Relaxed structures from a DFT study of Cl at the Σ3 (112)[1-10] symmetric tilt grain boundary in fcc Ir

They can include metastable forms and reference structures, such as a clean host or a free molecule. Learned potentials proposed many of the starting structures, and made any amorphous part.

A periodic cell (1 Cl and 127 Ir atoms), relaxed in r2SCAN with the first 16 atoms held:
128
Lattice="5.4376 6.6597 0 -5.4376 6.6597 0 0 0 25.5687" pbc="T T T"
Ir -0.68 1.606 0.54
Ir -3.399 8.266 0.54
Ir -0.68 8.266 0.54
Ir 2.039 8.266 0.54
Ir -4.758 6.097 1.374
Ir -2.039 6.097 1.374
Ir 0.68 6.098 1.374
Ir 3.399 6.097 1.374
Ir -2.039 2.767 24.195
Ir 0.68 2.768 24.195
Ir -2.039 9.427 24.195
Ir 0.68 9.427 24.195
Ir -3.399 4.936 25.029
Ir -0.68 4.936 25.029
Ir 2.039 4.936 25.029
Ir -0.68 11.596 25.029
Ir -0.682 3.863 2.007
Ir 2.037 3.862 2.006
Ir -0.68 10.522 2.005
Ir 2.04 10.522 2.009
Ir 0.681 1.668 2.837
Ir -2.037 8.324 2.833
Ir 0.682 8.327 2.838
Ir 3.399 8.322 2.838
Ir -3.405 6.1 3.701
Ir -0.68 6.101 3.703
Ir 2.039 6.1 3.694
Ir 4.753 6.099 3.691
Ir -2.042 3.88 4.389
Ir 0.679 3.883 4.386
Ir -2.042 10.543 4.39
Ir 0.675 10.543 4.387
Ir -0.682 1.674 5.212
Ir -3.399 8.338 5.207
Ir -0.683 8.337 5.208
Ir 2.036 8.333 5.213
Ir -4.754 6.123 6.014
Ir -2.045 6.129 6.034
Ir 0.668 6.122 6.017
Ir 3.394 6.125 6.038
Ir -0.683 3.89 6.738
Ir 2.042 3.891 6.74
Ir 2.032 10.55 6.742
Ir -0.689 10.551 6.738
Ir 0.675 1.679 7.558
Ir -2.044 8.328 7.562
Ir 0.677 8.335 7.562
Ir 3.393 8.325 7.574
Ir -3.418 6.124 8.376
Ir -0.683 6.123 8.37
Ir 2.039 6.12 8.382
Ir 4.751 6.114 8.366
Ir -2.049 3.909 9.074
Ir 0.7 3.938 9.078
Ir -2.043 10.572 9.082
Ir 0.651 10.585 9.082
Ir -0.654 1.75 9.881
Ir -3.402 8.34 9.926
Ir -0.689 8.318 9.923
Ir 2.006 8.367 9.898
Ir 0.651 6.138 10.75
Ir -2.076 6.136 10.766
Ir -4.785 6.156 10.799
Ir -0.681 3.926 11.396
Ir 2.013 3.869 11.398
Cl 3.636 6.303 11.431
Ir -0.661 10.482 11.41
Ir 2.037 10.56 11.402
Ir -2.044 8.382 12.235
Ir 0.689 8.369 12.233
Ir 0.686 1.756 12.251
Ir 3.408 8.462 12.254
Ir -2.041 5.047 13.332
Ir 0.689 5.049 13.314
Ir 0.685 11.687 13.329
Ir 3.408 4.989 13.359
Ir -3.399 7.213 14.159
Ir -0.678 7.214 14.157
Ir 2.042 7.219 14.171
Ir 4.774 7.23 14.188
Ir -2.037 2.796 14.805
Ir 0.682 2.795 14.796
Ir -2.036 9.444 14.808
Ir 0.684 9.444 14.797
Ir -3.396 4.99 15.637
Ir -0.677 4.993 15.63
Ir 2.037 4.985 15.64
Ir -0.669 11.642 15.654
Ir -4.754 7.216 16.492
Ir -2.036 7.214 16.484
Ir 0.683 7.214 16.487
Ir 3.401 7.216 16.491
Ir -0.678 2.777 17.187
Ir 2.043 2.773 17.189
Ir -0.677 9.431 17.19
Ir 2.041 9.433 17.189
Ir -2.037 4.985 18.008
Ir 0.682 4.985 18.006
Ir 3.4 4.988 18.01
Ir 0.683 11.647 18.009
Ir -3.396 7.202 18.823
Ir -0.678 7.2 18.821
Ir 2.039 7.202 18.826
Ir 4.761 7.202 18.828
Ir -2.037 2.778 19.537
Ir 0.682 2.779 19.538
Ir -2.037 9.437 19.539
Ir 0.682 9.438 19.539
Ir -3.396 4.992 20.357
Ir -0.679 4.991 20.358
Ir 2.04 4.992 20.358
Ir -0.679 11.652 20.358
Ir -4.756 7.205 21.177
Ir -2.036 7.203 21.177
Ir 0.681 7.204 21.176
Ir 3.4 7.204 21.177
Ir -0.679 2.76 21.873
Ir 2.04 2.761 21.874
Ir -0.679 9.421 21.874
Ir 2.04 9.42 21.873
Ir -2.037 4.991 22.731
Ir 0.681 4.991 22.73
Ir 3.401 4.99 22.73
Ir 0.682 11.651 22.729
Ir -3.398 7.19 23.562
Ir -0.679 7.19 23.562
Ir 2.04 7.189 23.561
Ir 4.759 7.19 23.561

A periodic cell (1 Cl and 127 Ir atoms), relaxed in r2SCAN with the first 16 atoms held:
128
Lattice="5.4376 6.6597 0 -5.4376 6.6597 0 0 0 25.5687" pbc="T T T"
Ir -0.68 1.606 0.54
Ir -3.399 8.266 0.54
Ir -0.68 8.266 0.54
Ir 2.039 8.266 0.54
Ir -4.758 6.097 1.374
Ir -2.039 6.097 1.374
Ir 0.68 6.098 1.374
Ir 3.399 6.097 1.374
Ir -2.039 2.767 24.195
Ir 0.68 2.768 24.195
Ir -2.039 9.427 24.195
Ir 0.68 9.427 24.195
Ir -3.399 4.936 25.029
Ir -0.68 4.936 25.029
Ir 2.039 4.936 25.029
Ir -0.68 11.596 25.029
Ir -0.68 3.861 2.007
Ir 2.04 3.862 2.007
Ir -0.681 10.522 2.007
Ir 2.038 10.521 2.009
Ir 0.68 1.666 2.837
Ir -2.038 8.327 2.839
Ir 0.683 8.324 2.837
Ir 3.4 8.327 2.837
Ir -3.4 6.099 3.691
Ir -0.681 6.1 3.691
Ir 2.04 6.101 3.691
Ir 4.754 6.101 3.691
Ir -2.04 3.882 4.387
Ir 0.679 3.886 4.386
Ir -2.04 10.544 4.386
Ir 0.678 10.545 4.386
Ir -0.677 1.674 5.216
Ir -3.398 8.334 5.206
Ir -0.684 8.334 5.206
Ir 2.033 8.333 5.215
Ir -4.763 6.119 6.021
Ir -2.041 6.124 6.023
Ir 0.681 6.119 6.021
Ir 3.397 6.115 6.024
Ir -0.684 3.891 6.734
Ir 2.038 3.886 6.74
Ir -0.684 10.545 6.739
Ir 2.04 10.55 6.734
Ir 0.667 1.673 7.545
Ir 0.686 8.333 7.546
Ir -2.042 8.34 7.557
Ir 3.396 8.343 7.551
Ir -3.407 6.129 8.36
Ir -0.677 6.13 8.36
Ir 2.04 6.126 8.371
Ir 4.752 6.126 8.371
Ir -2.041 3.933 9.086
Ir 0.682 3.908 9.068
Ir -2.042 10.557 9.104
Ir 0.672 10.568 9.067
Ir -0.694 1.688 9.92
Ir 2.044 8.347 9.92
Ir -3.446 8.355 9.893
Ir -0.641 8.355 9.894
Ir -2.043 6.135 10.697
Ir 3.396 6.133 10.762
Ir -4.759 6.154 10.759
Ir 0.674 6.154 10.759
Ir -0.672 3.905 11.398
Ir 2.029 3.905 11.395
Ir -0.676 10.564 11.394
Ir 2.023 10.564 11.398
Ir 0.593 1.752 12.23
Ir 0.76 8.412 12.23
Ir 3.395 8.386 12.247
Cl -2.043 7.774 12.383
Ir -2.044 4.971 13.347
Ir 0.68 5.041 13.324
Ir 3.394 4.999 13.324
Ir 0.67 11.7 13.324
Ir -3.434 7.235 14.179
Ir -0.653 7.235 14.178
Ir 2.035 7.203 14.161
Ir 4.752 7.204 14.161
Ir -2.043 2.786 14.822
Ir 0.68 2.793 14.788
Ir 0.672 9.453 14.789
Ir -2.043 9.472 14.929
Ir -3.405 4.984 15.648
Ir -0.684 4.984 15.648
Ir 2.031 4.994 15.637
Ir -0.681 11.653 15.637
Ir -4.757 7.22 16.48
Ir -2.042 7.233 16.499
Ir 0.673 7.221 16.48
Ir 3.396 7.225 16.485
Ir -0.681 2.779 17.196
Ir 2.029 2.782 17.213
Ir -0.676 9.441 17.214
Ir 2.035 9.439 17.196
Ir -2.042 4.99 18.011
Ir 0.678 4.993 18.016
Ir 3.396 4.996 18.014
Ir 0.677 11.653 18.017
Ir -3.403 7.204 18.826
Ir -0.681 7.204 18.826
Ir 2.04 7.206 18.828
Ir 4.751 7.206 18.828
Ir -2.041 2.778 19.545
Ir 0.675 2.781 19.545
Ir -2.041 9.443 19.549
Ir 0.68 9.441 19.544
Ir -3.402 4.994 20.359
Ir -0.681 4.994 20.359
Ir 2.038 4.995 20.363
Ir -0.683 11.655 20.364
Ir -4.758 7.208 21.175
Ir -2.04 7.207 21.179
Ir 0.677 7.208 21.175
Ir 3.397 7.206 21.184
Ir -0.683 2.762 21.88
Ir 2.037 2.762 21.877
Ir -0.681 9.422 21.877
Ir 2.039 9.422 21.88
Ir -2.039 4.994 22.729
Ir 0.679 4.993 22.732
Ir 3.399 4.993 22.732
Ir 0.681 11.652 22.732
Ir -3.401 7.19 23.561
Ir -0.679 7.19 23.561
Ir 2.038 7.19 23.563
Ir 4.757 7.19 23.561

A periodic cell (1 Cl and 127 Ir atoms), relaxed in r2SCAN with the first 16 atoms held:
128
Lattice="5.4376 6.6597 0 -5.4376 6.6597 0 0 0 25.5687" pbc="T T T"
Ir -0.68 1.606 0.54
Ir -3.399 8.266 0.54
Ir -0.68 8.266 0.54
Ir 2.039 8.266 0.54
Ir -4.758 6.097 1.374
Ir -2.039 6.097 1.374
Ir 0.68 6.098 1.374
Ir 3.399 6.097 1.374
Ir -2.039 2.767 24.195
Ir 0.68 2.768 24.195
Ir -2.039 9.427 24.195
Ir 0.68 9.427 24.195
Ir -3.399 4.936 25.029
Ir -0.68 4.936 25.029
Ir 2.039 4.936 25.029
Ir -0.68 11.596 25.029
Ir -0.68 3.86 2.008
Ir 2.039 3.859 2.012
Ir -0.68 10.519 2.006
Ir 2.038 10.52 2.012
Ir 0.68 1.661 2.84
Ir -2.037 8.32 2.839
Ir 0.681 8.319 2.839
Ir 3.401 8.321 2.841
Ir -3.402 6.091 3.694
Ir -0.681 6.087 3.688
Ir 2.04 6.091 3.695
Ir 4.756 6.084 3.696
Ir -2.046 3.872 4.399
Ir 0.684 3.873 4.4
Ir -2.04 10.529 4.39
Ir 0.677 10.53 4.39
Ir -0.681 1.66 5.213
Ir -3.401 8.319 5.21
Ir -0.681 8.32 5.215
Ir 2.037 8.318 5.209
Ir -4.76 6.104 6.031
Ir -2.04 6.108 6.02
Ir 0.676 6.107 6.021
Ir 3.396 6.105 6.032
Ir 2.031 3.873 6.738
Ir 2.044 10.532 6.737
Ir -0.682 3.879 6.751
Ir -0.681 10.527 6.758
Ir 0.675 1.653 7.56
Ir -2.038 8.32 7.563
Ir 0.675 8.321 7.562
Ir 3.398 8.313 7.56
Ir -3.393 6.102 8.368
Ir -0.682 6.096 8.37
Ir 2.028 6.102 8.369
Ir 4.755 6.077 8.385
Ir -2.043 3.879 9.077
Ir 0.678 3.879 9.076
Ir -2.054 10.529 9.085
Ir 0.689 10.53 9.085
Ir -0.685 1.66 9.929
Ir -3.383 8.32 9.941
Ir -0.684 8.325 9.929
Ir 2.014 8.32 9.941
Ir -4.679 6.119 10.733
Ir 3.314 6.121 10.732
Ir -2.027 6.124 10.765
Ir 0.661 6.124 10.764
Ir 1.943 3.844 11.403
Ir -0.684 3.886 11.42
Ir 2.127 10.503 11.404
Cl -0.683 11.176 11.732
Ir 0.674 1.694 12.242
Ir -2.048 8.387 12.22
Ir 0.682 8.385 12.219
Ir 3.398 8.354 12.243
Ir -2.026 5.069 13.335
Ir 0.657 5.07 13.335
Ir 3.264 5.069 13.353
Ir 0.805 11.729 13.356
Ir -0.683 7.253 14.145
Ir 4.754 7.231 14.167
Ir -3.383 7.256 14.179
Ir 2.018 7.256 14.179
Ir -2.039 2.807 14.801
Ir 0.674 2.807 14.8
Ir -2.038 9.479 14.786
Ir 0.674 9.478 14.788
Ir -0.683 5.015 15.641
Ir -0.684 11.666 15.637
Ir -3.391 5.015 15.651
Ir 2.024 5.015 15.65
Ir -4.757 7.242 16.486
Ir -2.038 7.245 16.498
Ir 0.673 7.245 16.497
Ir 3.392 7.242 16.486
Ir -0.682 2.793 17.188
Ir 2.034 2.798 17.191
Ir -0.682 9.457 17.181
Ir 2.04 9.457 17.192
Ir -2.034 5.006 18.017
Ir 0.671 5.006 18.017
Ir 3.395 5.007 18.002
Ir 0.679 11.666 18.001
Ir -3.401 7.218 18.828
Ir -0.682 7.216 18.833
Ir 2.036 7.218 18.828
Ir 4.755 7.216 18.824
Ir -2.038 2.792 19.539
Ir 0.677 2.792 19.539
Ir -2.04 9.452 19.537
Ir 0.678 9.453 19.538
Ir -3.402 5.003 20.357
Ir -0.681 5.004 20.367
Ir 2.039 5.003 20.357
Ir -0.682 11.662 20.354
Ir -4.758 7.213 21.176
Ir -2.041 7.214 21.178
Ir 0.679 7.214 21.177
Ir 3.396 7.213 21.177
Ir -0.681 2.766 21.874
Ir 2.038 2.77 21.873
Ir -0.681 9.429 21.874
Ir 2.038 9.429 21.873
Ir -2.039 4.997 22.732
Ir 0.68 4.997 22.732
Ir 3.399 4.996 22.73
Ir 0.681 11.655 22.729
Ir -3.4 7.192 23.561
Ir -0.681 7.193 23.564
Ir 2.04 7.192 23.562
Ir 4.757 7.192 23.562

A periodic cell (1 Cl and 127 Ir atoms), relaxed in r2SCAN with the first 16 atoms held:
128
Lattice="5.4376 6.6597 0 -5.4376 6.6597 0 0 0 25.5687" pbc="T T T"
Ir -0.68 1.606 0.54
Ir -3.399 8.266 0.54
Ir -0.68 8.266 0.54
Ir 2.039 8.266 0.54
Ir -4.758 6.097 1.374
Ir -2.039 6.097 1.374
Ir 0.68 6.098 1.374
Ir 3.399 6.097 1.374
Ir -2.039 2.767 24.195
Ir 0.68 2.768 24.195
Ir -2.039 9.427 24.195
Ir 0.68 9.427 24.195
Ir -3.399 4.936 25.029
Ir -0.68 4.936 25.029
Ir 2.039 4.936 25.029
Ir -0.68 11.596 25.029
Ir -0.681 3.857 2.019
Ir 2.035 3.858 2.003
Ir -0.678 10.521 2.003
Ir 2.043 10.52 2.001
Ir 0.676 1.66 2.839
Ir -2.04 8.323 2.837
Ir 0.681 8.325 2.837
Ir 3.396 8.323 2.843
Ir -3.409 6.097 3.694
Ir -0.685 6.098 3.692
Ir 2.034 6.101 3.699
Ir 4.751 6.101 3.7
Ir -2.049 3.887 4.395
Ir 0.665 3.877 4.38
Ir -2.052 10.54 4.372
Ir 0.672 10.542 4.393
Ir -0.692 1.666 5.218
Ir -3.409 8.33 5.216
Ir -0.689 8.315 5.2
Ir 2.029 8.334 5.216
Ir -4.758 6.127 6.034
Ir -2.046 6.105 6.023
Ir 0.669 6.121 6.034
Ir 3.387 6.118 6.042
Ir 1.986 3.89 6.705
Ir -0.694 10.504 6.665
Ir 2.043 10.545 6.742
Ir -0.684 3.883 6.755
Ir 0.689 1.687 7.589
Ir -2.063 8.286 7.561
Ir 0.657 8.336 7.57
Ir 3.387 8.34 7.566
Ir -3.395 6.128 8.39
Ir -0.686 6.11 8.393
Ir 1.99 6.155 8.386
Ir 4.747 6.219 8.412
Cl -1.559 10.747 8.824
Ir -2.04 3.905 9.095
Ir 0.685 3.909 9.093
Ir 0.767 10.531 9.134
Ir -0.669 1.692 9.972
Ir -3.399 8.323 9.957
Ir -0.671 8.268 9.978
Ir 2.052 8.327 9.963
Ir -4.77 6.13 10.802
Ir -2.038 6.132 10.79
Ir 0.7 6.114 10.777
Ir 3.398 6.176 10.86
Ir -0.666 3.903 11.423
Ir 2.056 3.907 11.409
Ir 2.046 10.558 11.438
Ir -0.674 10.564 11.466
Ir -2.042 8.402 12.24
Ir 0.684 1.739 12.256
Ir 0.684 8.382 12.258
Ir 3.404 8.412 12.264
Ir -2.035 5.063 13.337
Ir 0.686 5.058 13.329
Ir 3.393 5.061 13.337
Ir 0.689 11.72 13.342
Ir -3.398 7.226 14.162
Ir -0.674 7.224 14.164
Ir 2.046 7.23 14.171
Ir 4.759 7.232 14.169
Ir -2.035 2.806 14.806
Ir 0.686 2.805 14.807
Ir -2.036 9.462 14.801
Ir 0.683 9.464 14.806
Ir -3.397 5.002 15.637
Ir -0.675 5.002 15.633
Ir 2.041 5 15.638
Ir -0.679 11.661 15.638
Ir -4.754 7.232 16.489
Ir -2.036 7.229 16.488
Ir 0.682 7.229 16.489
Ir 3.403 7.23 16.491
Ir -0.677 2.787 17.188
Ir 2.042 2.785 17.188
Ir -0.677 9.444 17.186
Ir 2.042 9.447 17.188
Ir -2.035 4.998 18.009
Ir 0.682 4.998 18.008
Ir 3.402 4.998 18.008
Ir 0.684 11.657 18.008
Ir -3.397 7.21 18.826
Ir -0.678 7.209 18.825
Ir 2.041 7.21 18.825
Ir 4.76 7.21 18.826
Ir -2.037 2.786 19.538
Ir 0.683 2.786 19.539
Ir -2.037 9.445 19.538
Ir 0.681 9.446 19.539
Ir -3.397 4.998 20.357
Ir -0.677 4.998 20.357
Ir 2.041 4.998 20.358
Ir -0.678 11.657 20.357
Ir -4.756 7.209 21.177
Ir -2.037 7.209 21.177
Ir 0.681 7.209 21.177
Ir 3.4 7.21 21.177
Ir -0.679 2.765 21.873
Ir 2.041 2.765 21.874
Ir -0.678 9.425 21.874
Ir 2.04 9.425 21.874
Ir -2.037 4.994 22.73
Ir 0.683 4.995 22.73
Ir 3.401 4.994 22.729
Ir 0.682 11.654 22.73
Ir -3.398 7.192 23.561
Ir -0.679 7.191 23.562
Ir 2.04 7.191 23.561
Ir 4.758 7.191 23.562

A periodic cell (1 Cl and 127 Ir atoms), relaxed in r2SCAN with the first 16 atoms held:
128
Lattice="5.4376 6.6597 0 -5.4376 6.6597 0 0 0 25.5687" pbc="T T T"
Ir -0.68 1.606 0.54
Ir -3.399 8.266 0.54
Ir -0.68 8.266 0.54
Ir 2.039 8.266 0.54
Ir -4.758 6.097 1.374
Ir -2.039 6.097 1.374
Ir 0.68 6.098 1.374
Ir 3.399 6.097 1.374
Ir -2.039 2.767 24.195
Ir 0.68 2.768 24.195
Ir -2.039 9.427 24.195
Ir 0.68 9.427 24.195
Ir -3.399 4.936 25.029
Ir -0.68 4.936 25.029
Ir 2.039 4.936 25.029
Ir -0.68 11.596 25.029
Ir -0.68 3.861 2.006
Ir 2.038 3.862 2.007
Ir -0.68 10.52 2.002
Ir 2.038 10.522 2.007
Ir 0.687 1.664 2.843
Ir -2.036 8.325 2.838
Ir 0.68 8.325 2.838
Ir 3.396 8.324 2.842
Ir -3.401 6.096 3.692
Ir -0.681 6.101 3.695
Ir 2.038 6.096 3.692
Ir 4.757 6.098 3.695
Ir -2.039 3.883 4.383
Ir 0.678 3.883 4.383
Ir -2.039 10.54 4.391
Ir 0.678 10.541 4.392
Ir -0.681 1.682 5.216
Ir -3.403 8.331 5.205
Ir -0.681 8.334 5.216
Ir 2.041 8.33 5.205
Ir -4.763 6.119 6.023
Ir -2.042 6.123 6.021
Ir 0.68 6.124 6.021
Ir 3.399 6.12 6.024
Ir -0.681 3.878 6.74
Ir 2.04 3.886 6.738
Ir 2.035 10.545 6.737
Ir -0.682 10.532 6.764
Ir 0.68 1.678 7.561
Ir -2.046 8.334 7.571
Ir 0.683 8.334 7.57
Ir 3.394 8.337 7.562
Ir -0.683 6.101 8.318
Ir -3.383 6.147 8.363
Ir 2.02 6.148 8.364
Ir 4.757 6.116 8.383
Ir -2.048 3.91 9.079
Ir 0.685 3.911 9.079
Ir -2.038 10.566 9.069
Ir 0.675 10.565 9.069
Ir -3.467 8.356 9.913
Ir 2.098 8.356 9.913
Ir -0.684 1.666 9.953
Cl -0.685 7.959 10.528
Ir -4.761 6.139 10.774
Ir -2.099 6.078 10.761
Ir 0.733 6.08 10.761
Ir 3.398 6.138 10.774
Ir -0.682 3.885 11.417
Ir 2.064 3.896 11.389
Ir -0.683 10.606 11.394
Ir 2.008 10.554 11.389
Ir 0.677 1.737 12.256
Ir -2.097 8.415 12.3
Ir 0.733 8.413 12.3
Ir 3.395 8.396 12.256
Ir -2.046 5.044 13.328
Ir 0.68 5.045 13.328
Ir 3.392 5.049 13.341
Ir 0.679 11.709 13.34
Ir -3.412 7.211 14.18
Ir -0.683 7.22 14.173
Ir 2.046 7.212 14.181
Ir 4.755 7.215 14.161
Ir -2.038 2.796 14.808
Ir 0.673 2.796 14.808
Ir -2.044 9.453 14.81
Ir 0.68 9.452 14.81
Ir -3.401 4.992 15.637
Ir -0.684 4.994 15.629
Ir 2.034 4.993 15.637
Ir -0.684 11.652 15.639
Ir -4.762 7.221 16.491
Ir -2.042 7.219 16.494
Ir 0.678 7.219 16.495
Ir 3.399 7.221 16.49
Ir -0.682 2.776 17.189
Ir 2.037 2.778 17.193
Ir -0.682 9.435 17.188
Ir 2.037 9.438 17.193
Ir -2.04 4.989 18.007
Ir 0.678 4.989 18.007
Ir 3.398 4.989 18.009
Ir 0.677 11.649 18.009
Ir -3.403 7.203 18.827
Ir -0.682 7.203 18.827
Ir 2.039 7.204 18.827
Ir 4.756 7.203 18.828
Ir -2.04 2.782 19.54
Ir 0.678 2.781 19.54
Ir -2.041 9.439 19.54
Ir 0.679 9.44 19.541
Ir -3.4 4.993 20.358
Ir -0.681 4.993 20.358
Ir 2.037 4.993 20.358
Ir -0.681 11.652 20.357
Ir -4.758 7.205 21.179
Ir -2.04 7.205 21.178
Ir 0.679 7.205 21.178
Ir 3.397 7.205 21.179
Ir -0.681 2.762 21.875
Ir 2.037 2.762 21.875
Ir -0.681 9.421 21.874
Ir 2.038 9.422 21.875
Ir -2.039 4.992 22.73
Ir 0.68 4.993 22.73
Ir 3.4 4.992 22.73
Ir 0.68 11.652 22.73
Ir -3.399 7.19 23.563
Ir -0.68 7.19 23.562
Ir 2.038 7.189 23.564
Ir 4.758 7.19 23.562

A periodic cell (1 Cl and 128 Ir atoms), relaxed in r2SCAN with the first 16 atoms held:
129
Lattice="5.4376 6.6597 0 -5.4376 6.6597 0 0 0 25.5687" pbc="T T T"
Ir -0.68 1.606 0.54
Ir -3.399 8.266 0.54
Ir -0.68 8.266 0.54
Ir 2.039 8.266 0.54
Ir -4.758 6.097 1.374
Ir -2.039 6.097 1.374
Ir 0.68 6.098 1.374
Ir 3.399 6.097 1.374
Ir -2.039 2.767 24.195
Ir 0.68 2.768 24.195
Ir -2.039 9.427 24.195
Ir 0.68 9.427 24.195
Ir -3.399 4.936 25.029
Ir -0.68 4.936 25.029
Ir 2.039 4.936 25.029
Ir -0.68 11.596 25.029
Ir -0.68 3.856 1.994
Ir 2.038 3.857 1.993
Ir -0.681 10.515 1.994
Ir 2.039 10.516 1.993
Ir 0.682 1.662 2.828
Ir -2.037 8.319 2.827
Ir 0.681 8.319 2.828
Ir 3.401 8.318 2.827
Ir -3.4 6.086 3.673
Ir -0.676 6.082 3.671
Ir 2.033 6.083 3.671
Ir 4.756 6.085 3.673
Ir -2.04 3.868 4.375
Ir 0.679 3.866 4.374
Ir -2.041 10.528 4.374
Ir 0.68 10.527 4.353
Ir -0.679 1.655 5.189
Ir -3.401 8.314 5.189
Ir -0.683 8.309 5.189
Ir 2.039 8.309 5.19
Ir -4.76 6.098 5.992
Ir -2.039 6.095 5.982
Ir 0.678 6.087 5.993
Ir 3.395 6.094 5.983
Ir -0.687 3.862 6.723
Ir 2.042 3.863 6.722
Ir -0.675 10.516 6.706
Ir 2.03 10.516 6.705
Ir 0.678 1.655 7.538
Ir -2.034 8.302 7.523
Ir 0.677 8.287 7.516
Ir 3.389 8.301 7.523
Ir -3.395 6.08 8.303
Ir -0.69 6.094 8.33
Ir 2.044 6.093 8.33
Ir 4.75 6.08 8.304
Ir -2.043 3.862 9.047
Ir -2.04 10.521 9.047
Ir 0.678 10.482 9.029
Ir 0.678 3.877 9.06
Ir -0.688 1.652 9.88
Ir -3.399 8.313 9.881
Ir -0.69 8.308 9.905
Ir 2.039 8.307 9.904
Ir -4.76 5.964 10.523
Ir 0.676 6.128 10.637
Ir -2.062 6.119 10.709
Ir 3.416 6.12 10.709
Ir -0.817 3.936 11.334
Ir 2.17 3.936 11.333
Ir -0.654 10.532 11.423
Ir 2.006 10.53 11.422
Ir 0.675 1.047 12.184
Ir -2.046 8.32 12.224
Ir 0.677 8.345 12.243
Ir 3.399 8.319 12.224
Cl 0.676 3.197 12.886
Ir 0.675 5.484 13.155
Ir -2.063 5.138 13.329
Ir 3.414 5.138 13.33
Ir 0.676 11.785 13.352
Ir -3.38 7.277 14.267
Ir -0.721 7.329 14.251
Ir 2.072 7.328 14.251
Ir 4.732 7.275 14.268
Ir -2.037 2.876 14.814
Ir -2.047 9.537 14.815
Ir 0.677 9.536 14.821
Ir 0.676 2.792 15.078
Ir -3.395 5.035 15.675
Ir -0.681 5.073 15.657
Ir 2.032 5.074 15.656
Ir -0.692 11.694 15.675
Ir 0.677 7.277 16.544
Ir -4.76 7.264 16.569
Ir -2.028 7.283 16.56
Ir 3.382 7.283 16.56
Ir -0.678 9.497 17.23
Ir 2.032 9.496 17.229
Ir -0.705 2.839 17.272
Ir 2.059 2.837 17.272
Ir -2.041 5.039 18.032
Ir 0.678 5.042 18.032
Ir 3.395 5.039 18.031
Ir 0.678 11.701 18.036
Ir -3.399 7.245 18.878
Ir -0.676 7.242 18.881
Ir 2.031 7.241 18.882
Ir 4.755 7.245 18.877
Ir -2.053 2.815 19.584
Ir 0.678 2.822 19.573
Ir -2.029 9.476 19.583
Ir 0.678 9.47 19.568
Ir -3.398 5.023 20.375
Ir -0.682 5.021 20.386
Ir 2.037 5.021 20.386
Ir -0.684 11.684 20.375
Ir -4.759 7.229 21.214
Ir -2.04 7.231 21.21
Ir 0.679 7.227 21.214
Ir 3.397 7.231 21.211
Ir -0.682 2.783 21.891
Ir 2.039 2.783 21.891
Ir -0.676 9.444 21.896
Ir 2.033 9.444 21.896
Ir -2.039 5.005 22.743
Ir 0.68 5.006 22.746
Ir 3.399 5.004 22.743
Ir 0.68 11.666 22.742
Ir -3.399 7.194 23.583
Ir -0.681 7.193 23.583
Ir 2.04 7.194 23.583
Ir 4.758 7.194 23.582
